Rb2Au6Se3S (Cm)

This crystal was built from FrAu3Se2 (P-3m1; itself a constructed crystal) by replacing 25% of the Se by S in an ordered pattern, then replacing Fr by Rb.

Our DFT code relaxed the cell in PBEsol, with our DFT code's soft PAW datasets, plane waves to 480 eV, Gaussian smearing of 0.02 eV. That geometry also served for the hybrid HSE06 (VASP). A copy was also relaxed with the machine-learned potential PET-MAD-S 1.6.

Computing times, on virtual CPUs of a shared AMD EPYC server
Method | k-points | One run
PBEsol (our DFT code) | 5×5×5 | 3 min on 1 CPU
r2SCAN (our DFT code) | 5×5×5 | 70 s on 2 CPUs
HSE06 (VASP) | 3×3×3 | not given
RS-DDH (VASP) | 3×3×3 | not given
PET-MAD-S 1.6 | n/a | under 1 s on 1 CPU
One run is the wall time to compute the 12-atom cell from scratch, at fixed geometry with those k-points, plus any analysis of its bands, orbitals and charges, which differs between methods. One run of RS-DDH (VASP) leaves out the run for its permittivity.

The formation energy's elemental references include the S8 molecule.

The crystal is monoclinic (Cm). Its primitive cell in POSCAR format:
Rb2Au6Se3S
1.0
6.0075 0 0
3.0038 5.2 5.3417
-3.0038 -5.1921 5.3334
S Se Au Rb
1 3 6 2
Direct
0.6658 0.4379 0.7694
0.6677 0.9146 0.2499
0.3366 0.5739 0.2471
0.3306 0.0797 0.741
0.5014 0.2447 0.2476
0.4991 0.7505 0.7488
0.5018 0.4989 0.0006
0.4985 0.997 0.4951
0 0.4989 0.0006
0.9996 0.997 0.4951
0.9926 0.009 0.9943
0.0062 0.4981 0.5104

At 0 K, PBEsol finds a vibration that is very soft or unstable.

Property | Method and value
Band gap (eV) | PBEsol gives 1.11, HSE06 gives 1.95
Formation energy (eV/atom) | PBEsol gives −0.380, PET-MAD-S 1.6 gives −0.504
Volume per atom (Å³) | PBEsol gives 27.77, PET-MAD-S 1.6 gives 28.96
Bulk modulus (GPa) | PBEsol gives 15, PET-MAD-S 1.6 gives 15
Harmonic-mean electron mass (m_e) | PBEsol gives 0.324
Harmonic-mean hole mass (m_e) | PBEsol gives 0.36

In PBEsol the gap is indirect; the conduction edge is mainly Au p.